Relaxed structures from a DFT study of interstitial O at the Lomer edge dislocation in Si (Fd-3m)

They can include metastable forms and reference structures, such as a clean host or a free molecule. Learned potentials proposed many of the starting structures, and made any amorphous part.

The defect in the dipole's cell (OSi560), relaxed in r2SCAN:
561
Lattice="19.118 -19.3038 -1.9265 19.1181 19.3038 1.9234 0 0 15.3992" pbc="T T T"
Si 19.203 -17.245 -0.002
Si 21.222 -15.861 -0.002
Si 17.39 -15.843 -0.002
Si 15.891 -11.681 -0.001
Si 19.624 -11.74 -0.002
Si 23.473 -11.722 -0.001
Si 12.125 -11.563 -0.001
Si 25.449 -10.364 0
Si 10.194 -10.296 -0.001
Si 14.046 -10.296 -0.001
Si 17.78 -10.319 -0.001
Si 21.547 -10.345 -0.002
Si 8.274 -6.474 -0.001
Si 12.114 -6.474 -0.001
Si 15.823 -6.311 -0.001
Si 19.526 -6.194 -0.002
Si 23.391 -6.166 -0.002
Si 27.345 -6.034 -0.002
Si 31.272 -6.031 -0.005
Si 10.194 -5.239 -0.001
Si 6.492 -5.023 -0.001
Si 13.896 -5.024 -0.001
Si 17.574 -4.816 -0.002
Si 21.389 -4.806 -0.002
Si 25.282 -4.739 -0.002
Si 33.34 -4.731 -0.01
Si 29.307 -4.571 -0.002
Si 9.005 -1.245 -0.001
Si 11.386 -1.245 0
Si 5.415 -0.764 0
Si 14.975 -0.764 -0.001
Si 1.545 -0.704 0.001
Si 18.845 -0.709 -0.001
Si 22.717 -0.666 -0.001
Si 35.906 -0.665 -0.006
Si 26.66 -0.544 -0.002
Si 31.961 -0.547 -0.005
Si 18.857 -18.585 1.923
Si 17.577 -14.487 1.923
Si 21.407 -14.479 1.913
Si 19.53 -13.107 1.922
Si 23.404 -13.126 1.918
Si 15.824 -12.994 1.923
Si 10.194 -9.015 1.924
Si 14.048 -9.012 1.924
Si 17.78 -8.984 1.924
Si 21.547 -8.954 1.922
Si 25.447 -8.93 1.923
Si 29.31 -8.924 1.923
Si 8.262 -7.749 1.924
Si 12.124 -7.749 1.924
Si 15.891 -7.624 1.924
Si 19.623 -7.561 1.923
Si 23.465 -7.568 1.922
Si 27.372 -7.48 1.923
Si 10.194 -3.993 1.924
Si 6.584 -3.722 1.924
Si 13.804 -3.723 1.924
Si 17.386 -3.459 1.923
Si 21.211 -3.435 1.923
Si 25.158 -3.341 1.923
Si 33.464 -3.34 1.923
Si 29.31 -3.109 1.922
Si 8.506 -2.478 1.924
Si 11.883 -2.479 1.924
Si 4.989 -2.097 1.925
Si 15.399 -2.098 1.923
Si 19.194 -2.052 1.924
Si 23.051 -2.019 1.923
Si 35.572 -2.016 1.922
Si 27.053 -1.894 1.923
Si 31.567 -1.895 1.922
Si 7.942 1.896 1.924
Si 12.449 1.896 1.924
Si 3.942 2.024 1.924
Si 16.449 2.023 1.924
Si 20.306 2.056 1.923
Si 24.102 2.099 1.923
Si 34.523 2.096 1.922
Si 27.623 2.476 1.922
Si 31.002 2.475 1.923
Si 10.195 3.111 1.924
Si 6.047 3.344 1.924
Si 14.343 3.344 1.924
Si 18.289 3.439 1.924
Si 22.115 3.462 1.924
Si 25.701 3.72 1.923
Si 32.925 3.719 1.922
Si 29.312 3.99 1.922
Si 8.253 7.481 1.928
Si 12.13 7.485 1.925
Si 16.036 7.574 1.924
Si 19.877 7.567 1.923
Si 23.613 7.622 1.923
Si 27.381 7.743 1.923
Si 10.187 8.921 1.931
Si 14.056 8.938 1.924
Si 17.953 8.962 1.924
Si 21.724 8.985 1.923
Si 25.457 9.008 1.923
Si 23.682 12.994 1.923
Si 16.111 13.143 1.922
Si 19.977 13.112 1.923
Si 18.114 14.502 1.922
Si 21.93 14.49 1.923
Si 19.239 -17.204 3.818
Si 17.391 -15.845 3.847
Si 21.244 -15.839 3.835
Si 15.892 -11.682 3.848
Si 19.626 -11.74 3.847
Si 23.47 -11.728 3.845
Si 12.126 -11.561 3.849
Si 25.447 -10.367 3.845
Si 10.194 -10.295 3.849
Si 14.048 -10.296 3.848
Si 17.78 -10.32 3.848
Si 21.548 -10.345 3.846
Si 8.274 -6.474 3.849
Si 12.114 -6.474 3.849
Si 15.823 -6.311 3.848
Si 19.526 -6.194 3.848
Si 23.391 -6.166 3.847
Si 27.345 -6.034 3.847
Si 31.272 -6.031 3.85
Si 10.193 -5.239 3.849
Si 6.492 -5.023 3.849
Si 13.896 -5.024 3.848
Si 17.574 -4.816 3.848
Si 21.389 -4.806 3.848
Si 25.282 -4.739 3.847
Si 29.307 -4.571 3.847
Si 9.005 -1.245 3.849
Si 11.386 -1.245 3.849
Si 5.415 -0.764 3.849
Si 14.975 -0.764 3.848
Si 1.546 -0.705 3.849
Si 18.845 -0.709 3.848
Si 22.717 -0.666 3.848
Si 35.906 -0.665 3.85
Si 26.66 -0.544 3.847
Si 31.961 -0.547 3.849
Si 7.55 0.546 3.849
Si 12.841 0.545 3.849
Si 3.61 0.672 3.849
Si 16.782 0.669 3.848
Si 20.654 0.712 3.848
Si 24.526 0.766 3.848
Si 34.097 0.764 3.849
Si 28.121 1.242 3.848
Si 30.504 1.242 3.848
Si 10.195 4.573 3.848
Si 6.171 4.742 3.847
Si 14.218 4.742 3.849
Si 18.11 4.81 3.849
Si 21.926 4.819 3.848
Si 25.609 5.02 3.849
Si 33.018 5.018 3.848
Si 29.313 5.233 3.849
Si 8.23 6.032 3.848
Si 12.157 6.037 3.849
Si 16.109 6.171 3.849
Si 19.974 6.199 3.848
Si 23.681 6.309 3.849
Si 27.392 6.468 3.849
Si 31.234 6.467 3.848
Si 21.724 10.321 3.848
Si 25.457 10.292 3.848
Si 14.057 10.375 3.849
Si 17.954 10.353 3.849
Si 16.036 11.74 3.849
Si 19.88 11.745 3.848
Si 23.614 11.681 3.848
Si 12.13 11.827 3.849
Si 22.12 15.846 3.848
Si 18.294 15.871 3.849
Si 20.311 17.254 3.848
Si 33.34 -4.731 3.855
Si 18.93 -18.517 5.742
Si 17.582 -14.486 5.771
Si 21.407 -14.48 5.769
Si 19.533 -13.106 5.772
Si 23.404 -13.126 5.77
Si 15.826 -12.995 5.773
Si 10.194 -9.015 5.774
Si 14.048 -9.012 5.773
Si 17.779 -8.985 5.773
Si 21.545 -8.956 5.771
Si 25.441 -8.935 5.77
Si 29.293 -8.942 5.762
Si 8.262 -7.749 5.774
Si 12.124 -7.749 5.773
Si 15.89 -7.624 5.773
Si 19.621 -7.562 5.772
Si 23.461 -7.57 5.771
Si 27.363 -7.487 5.768
Si 10.195 -3.993 5.774
Si 6.587 -3.722 5.774
Si 13.805 -3.723 5.773
Si 17.385 -3.46 5.773
Si 21.209 -3.435 5.772
Si 25.153 -3.342 5.772
Si 33.457 -3.337 5.789
Si 29.3 -3.113 5.772
Si 8.508 -2.477 5.774
Si 11.884 -2.479 5.773
Si 4.993 -2.096 5.775
Si 15.399 -2.097 5.773
Si 19.193 -2.052 5.773
Si 23.048 -2.019 5.772
Si 35.588 -2.004 5.789
Si 27.048 -1.895 5.772
Si 31.559 -1.898 5.774
Si 7.947 1.898 5.772
Si 12.45 1.896 5.773
Si 3.951 2.029 5.77
Si 16.449 2.023 5.773
Si 20.306 2.056 5.773
Si 24.101 2.1 5.772
Si 34.52 2.087 5.781
Si 27.626 2.471 5.776
Si 31.006 2.471 5.774
Si 10.197 3.112 5.773
Si 6.052 3.346 5.772
Si 14.343 3.344 5.774
Si 18.289 3.44 5.773
Si 22.115 3.463 5.773
Si 25.703 3.718 5.774
Si 32.928 3.717 5.774
Si 29.315 3.986 5.775
Si 8.253 7.48 5.769
Si 12.129 7.485 5.773
Si 16.036 7.573 5.774
Si 19.877 7.567 5.774
Si 23.612 7.623 5.773
Si 27.38 7.744 5.773
Si 10.186 8.92 5.767
Si 14.056 8.938 5.774
Si 17.953 8.961 5.774
Si 21.723 8.986 5.773
Si 25.457 9.008 5.773
Si 23.681 12.994 5.773
Si 16.111 13.142 5.776
Si 19.977 13.112 5.774
Si 18.114 14.502 5.775
Si 21.93 14.49 5.774
Si 36.03 -0.559 7.643
Si 19.236 -17.211 7.698
Si 17.399 -15.839 7.698
Si 21.242 -15.842 7.698
Si 15.892 -11.683 7.698
Si 19.626 -11.74 7.698
Si 23.47 -11.727 7.697
Si 12.125 -11.56 7.698
Si 25.447 -10.366 7.696
Si 10.193 -10.295 7.699
Si 14.048 -10.296 7.698
Si 17.78 -10.32 7.698
Si 21.548 -10.345 7.697
Si 8.273 -6.474 7.699
Si 12.113 -6.474 7.698
Si 15.822 -6.312 7.698
Si 19.522 -6.196 7.697
Si 23.382 -6.169 7.696
Si 31.214 -6.079 7.677
Si 27.325 -6.043 7.693
Si 10.193 -5.239 7.699
Si 6.491 -5.023 7.699
Si 13.895 -5.024 7.698
Si 17.572 -4.816 7.698
Si 21.383 -4.806 7.697
Si 33.256 -4.805 7.665
Si 25.268 -4.742 7.696
Si 29.274 -4.581 7.692
Si 9.01 -1.244 7.698
Si 11.39 -1.246 7.699
Si 5.429 -0.761 7.697
Si 14.975 -0.764 7.698
Si 1.57 -0.693 7.691
Si 18.844 -0.708 7.698
Si 22.714 -0.666 7.697
Si 31.952 -0.578 7.716
Si 26.653 -0.542 7.695
Si 7.558 0.548 7.698
Si 12.843 0.546 7.698
Si 3.627 0.677 7.697
Si 16.782 0.67 7.698
Si 20.652 0.713 7.697
Si 34.113 0.745 7.712
Si 24.523 0.767 7.697
Si 28.128 1.235 7.7
Si 30.515 1.233 7.698
Si 10.195 4.573 7.698
Si 6.174 4.743 7.697
Si 14.218 4.742 7.698
Si 18.11 4.81 7.698
Si 21.926 4.818 7.698
Si 25.609 5.021 7.698
Si 33.018 5.019 7.698
Si 29.314 5.234 7.698
Si 8.233 6.036 7.697
Si 12.156 6.037 7.698
Si 16.108 6.17 7.698
Si 19.974 6.198 7.698
Si 23.681 6.31 7.698
Si 27.393 6.468 7.698
Si 31.234 6.468 7.697
Si 21.722 10.322 7.698
Si 25.456 10.293 7.698
Si 14.051 10.373 7.699
Si 17.952 10.353 7.7
Si 16.034 11.742 7.703
Si 19.878 11.744 7.699
Si 23.613 11.682 7.698
Si 12.103 11.798 7.682
Si 22.123 15.847 7.699
Si 18.3 15.875 7.698
Si 20.318 17.258 7.698
Si 17.582 -14.486 9.625
Si 21.408 -14.48 9.626
Si 19.533 -13.105 9.624
Si 23.404 -13.126 9.624
Si 15.826 -12.995 9.624
Si 10.193 -9.014 9.624
Si 14.047 -9.012 9.623
Si 17.779 -8.985 9.623
Si 21.544 -8.956 9.622
Si 25.44 -8.934 9.622
Si 29.295 -8.938 9.622
Si 8.261 -7.749 9.624
Si 12.124 -7.748 9.623
Si 15.89 -7.624 9.623
Si 19.621 -7.562 9.623
Si 23.46 -7.569 9.622
Si 27.363 -7.486 9.622
Si 10.203 -3.994 9.624
Si 6.601 -3.724 9.624
Si 13.807 -3.724 9.623
Si 17.382 -3.46 9.623
Si 33.139 -3.498 9.622
Si 21.199 -3.437 9.622
Si 25.124 -3.347 9.622
Si 29.204 -3.121 9.622
Si 8.518 -2.478 9.624
Si 11.889 -2.478 9.624
O 34.383 -2.425 9.621
Si 5.017 -2.094 9.624
Si 15.399 -2.097 9.623
Si 19.188 -2.052 9.623
Si 23.034 -2.02 9.623
Si 27.001 -1.898 9.622
Si 31.383 -1.929 9.622
Si 35.902 -1.803 9.621
Si 7.948 1.898 9.624
Si 12.45 1.896 9.623
Si 3.952 2.03 9.624
Si 16.449 2.023 9.623
Si 20.306 2.056 9.623
Si 24.102 2.1 9.623
Si 34.532 2.098 9.621
Si 27.628 2.473 9.622
Si 31.007 2.47 9.622
Si 10.197 3.113 9.623
Si 6.053 3.347 9.623
Si 14.343 3.344 9.624
Si 18.289 3.44 9.623
Si 22.115 3.462 9.623
Si 25.704 3.718 9.623
Si 32.929 3.716 9.622
Si 29.318 3.986 9.622
Si 8.253 7.481 9.623
Si 12.127 7.483 9.623
Si 16.034 7.573 9.624
Si 19.877 7.566 9.623
Si 23.612 7.623 9.623
Si 27.38 7.744 9.622
Si 10.186 8.921 9.621
Si 14.052 8.936 9.623
Si 17.952 8.96 9.624
Si 21.722 8.986 9.623
Si 25.456 9.008 9.623
Si 23.678 12.996 9.623
Si 16.091 13.145 9.632
Si 19.968 13.114 9.624
Si 18.105 14.509 9.624
Si 21.927 14.493 9.625
Si 18.93 -18.517 9.655
Si 17.392 -15.845 11.548
Si 15.892 -11.682 11.548
Si 19.626 -11.739 11.549
Si 23.47 -11.727 11.549
Si 12.126 -11.56 11.548
Si 25.447 -10.366 11.549
Si 10.194 -10.295 11.548
Si 14.048 -10.295 11.548
Si 17.78 -10.32 11.548
Si 21.548 -10.345 11.548
Si 8.273 -6.474 11.549
Si 12.113 -6.474 11.549
Si 15.822 -6.312 11.548
Si 19.522 -6.195 11.548
Si 23.382 -6.169 11.548
Si 10.193 -5.239 11.549
Si 6.491 -5.024 11.549
Si 13.895 -5.024 11.549
Si 17.571 -4.816 11.548
Si 21.383 -4.806 11.548
Si 25.268 -4.741 11.549
Si 9.01 -1.244 11.549
Si 11.39 -1.246 11.549
Si 14.975 -0.764 11.548
Si 18.844 -0.708 11.548
Si 22.714 -0.666 11.549
Si 31.952 -0.578 11.528
Si 26.653 -0.542 11.55
Si 7.558 0.549 11.55
Si 12.843 0.546 11.549
Si 16.782 0.67 11.548
Si 20.652 0.713 11.548
Si 34.113 0.745 11.53
Si 24.523 0.767 11.549
Si 28.128 1.235 11.543
Si 30.515 1.233 11.547
Si 10.195 4.574 11.549
Si 6.174 4.744 11.549
Si 14.218 4.742 11.549
Si 18.11 4.81 11.548
Si 21.926 4.818 11.548
Si 25.609 5.02 11.547
Si 33.018 5.019 11.546
Si 29.314 5.234 11.546
Si 8.232 6.036 11.549
Si 12.155 6.037 11.549
Si 16.108 6.17 11.549
Si 19.974 6.198 11.548
Si 23.681 6.309 11.547
Si 27.393 6.468 11.547
Si 31.234 6.469 11.546
Si 21.72 10.323 11.548
Si 25.455 10.293 11.547
Si 14.047 10.369 11.549
Si 17.95 10.351 11.549
Si 16.027 11.734 11.549
Si 19.874 11.745 11.548
Si 23.612 11.682 11.547
Si 12.107 11.804 11.548
Si 18.39 15.867 11.548
Si 22.157 15.851 11.548
Si 20.37 17.273 11.548
Si 19.24 -17.204 11.578
Si 21.244 -15.838 11.56
Si 31.214 -6.078 11.567
Si 27.325 -6.042 11.551
Si 33.257 -4.805 11.579
Si 29.274 -4.58 11.552
Si 5.429 -0.761 11.551
Si 1.571 -0.693 11.557
Si 36.03 -0.559 11.6
Si 3.627 0.678 11.552
Si 18.857 -18.585 13.473
Si 17.577 -14.486 13.472
Si 21.408 -14.478 13.482
Si 19.53 -13.107 13.473
Si 23.404 -13.124 13.477
Si 15.825 -12.993 13.474
Si 10.194 -9.015 13.474
Si 14.047 -9.012 13.473
Si 17.779 -8.984 13.473
Si 21.545 -8.955 13.473
Si 25.442 -8.933 13.474
Si 29.294 -8.941 13.482
Si 8.262 -7.75 13.474
Si 12.124 -7.749 13.474
Si 15.89 -7.624 13.473
Si 19.621 -7.562 13.473
Si 23.461 -7.569 13.474
Si 27.364 -7.486 13.476
Si 10.195 -3.993 13.474
Si 6.587 -3.722 13.474
Si 13.805 -3.723 13.474
Si 17.385 -3.459 13.473
Si 21.209 -3.435 13.473
Si 25.153 -3.341 13.472
Si 33.458 -3.337 13.455
Si 29.301 -3.113 13.472
Si 8.508 -2.477 13.473
Si 11.884 -2.479 13.475
Si 4.993 -2.096 13.474
Si 15.399 -2.097 13.473
Si 19.193 -2.052 13.473
Si 23.048 -2.019 13.473
Si 35.588 -2.004 13.454
Si 27.048 -1.895 13.473
Si 31.559 -1.898 13.47
Si 7.947 1.898 13.475
Si 12.45 1.896 13.474
Si 3.951 2.03 13.478
Si 16.449 2.023 13.473
Si 20.305 2.056 13.473
Si 24.101 2.1 13.474
Si 34.52 2.087 13.461
Si 27.626 2.471 13.467
Si 31.006 2.471 13.471
Si 10.197 3.113 13.475
Si 6.053 3.347 13.475
Si 14.343 3.344 13.474
Si 18.289 3.44 13.473
Si 22.115 3.462 13.474
Si 25.704 3.718 13.471
Si 32.928 3.717 13.47
Si 29.316 3.985 13.469
Si 8.253 7.481 13.475
Si 12.127 7.484 13.475
Si 16.034 7.573 13.474
Si 19.877 7.566 13.473
Si 23.612 7.623 13.472
Si 27.38 7.744 13.472
Si 10.186 8.922 13.476
Si 14.052 8.936 13.474
Si 17.952 8.96 13.473
Si 21.722 8.986 13.472
Si 25.456 9.008 13.472
Si 23.678 12.995 13.473
Si 16.091 13.145 13.465
Si 19.968 13.113 13.473
Si 18.106 14.509 13.473
Si 21.927 14.493 13.471
Si 7.55 0.546 15.399
Si 12.841 0.545 15.398
Si 3.61 0.672 15.399
Si 16.782 0.669 15.398
Si 20.654 0.712 15.398
Si 24.526 0.766 15.398
Si 34.097 0.764 15.393
Si 28.121 1.242 15.396
Si 30.504 1.242 15.397
Si 10.195 4.574 15.4
Si 6.173 4.744 15.401
Si 14.218 4.742 15.399
Si 18.11 4.81 15.398
Si 21.926 4.819 15.398
Si 25.609 5.02 15.396
Si 33.018 5.018 15.396
Si 29.313 5.233 15.395
Si 8.232 6.036 15.401
Si 12.156 6.037 15.4
Si 16.108 6.171 15.399
Si 19.974 6.199 15.398
Si 23.681 6.309 15.397
Si 27.392 6.468 15.396
Si 31.234 6.467 15.395
Si 21.723 10.321 15.397
Si 25.456 10.292 15.397
Si 14.052 10.373 15.398
Si 17.952 10.353 15.397
Si 16.034 11.743 15.394
Si 19.878 11.744 15.397
Si 23.613 11.681 15.397
Si 12.104 11.799 15.415
Si 22.123 15.847 15.397
Si 18.3 15.875 15.398
Si 20.318 17.258 15.397
